Relaxed point defects in ScV2Al20 (Fd-3m)

Each is one defect in a periodic cell, named by the atoms that it adds and removes. Nearby atoms may have rearranged, and its site needn't be the most stable one. Unless it was free, the lattice is the bulk crystal's, which may come from another functional.

One interstitial H atom (Al40HSc2V4), relaxed in r2SCAN with the lattice free:
47
Lattice="-7.1466 0.0152 -7.1466 0.022 -7.1941 -7.1535 -7.1534 -7.1941 0.0221" pbc="T T T"
Sc -12.492 -12.611 -12.547
Al -9.641 -11.662 -11.588
Al -11.544 -9.718 -11.598
Al -6.261 -8.267 -11.602
Al -8.185 -6.339 -11.622
Al -8.909 -8.986 -10.948
Al -11.533 -11.662 -9.695
Al -6.276 -6.351 -9.703
Al -8.911 -10.974 -8.965
Al -10.894 -8.986 -8.963
Al -6.924 -8.988 -8.975
Al -8.918 -7 -8.973
Al -6.256 -11.601 -8.252
Al -11.568 -6.339 -8.239
Al -6.028 -2.855 -8.128
Al -4.6 -8.048 -8.033
Al -2.695 -6.111 -8.026
Al -7.971 -4.701 -8.025
Al -5.326 -5.42 -7.377
H -7.32 -1.606 -7.374
Al -7.165 -14.119 -7.22
V -10.709 -10.791 -7.172
V -7.131 -7.198 -7.185
Al -8.921 -8.988 -6.979
Al -8.197 -11.601 -6.311
Al -6.28 -9.71 -6.335
Al -11.548 -8.267 -6.316
Al -9.649 -6.351 -6.331
Al -2.71 -8.045 -6.104
Al -8.074 -2.855 -6.082
Al -5.339 -7.394 -5.393
Al -7.323 -5.42 -5.38
Al -3.359 -5.385 -5.389
Al -5.354 -3.404 -5.408
Al -7.979 -8.048 -4.655
Al -2.705 -2.743 -4.662
Al -7.144 -10.805 -3.61
Al -10.7 -7.231 -3.579
V -3.554 -7.197 -3.608
V -7.14 -3.597 -3.61
Al -5.335 -5.385 -3.413
Al -6.049 -8.045 -2.765
Al -2.702 -4.67 -2.757
Al -4.608 -2.743 -2.759
Al -7.972 -6.111 -2.749
Sc -1.629 -1.74 -1.683
Al -3.578 -3.611 -0.045
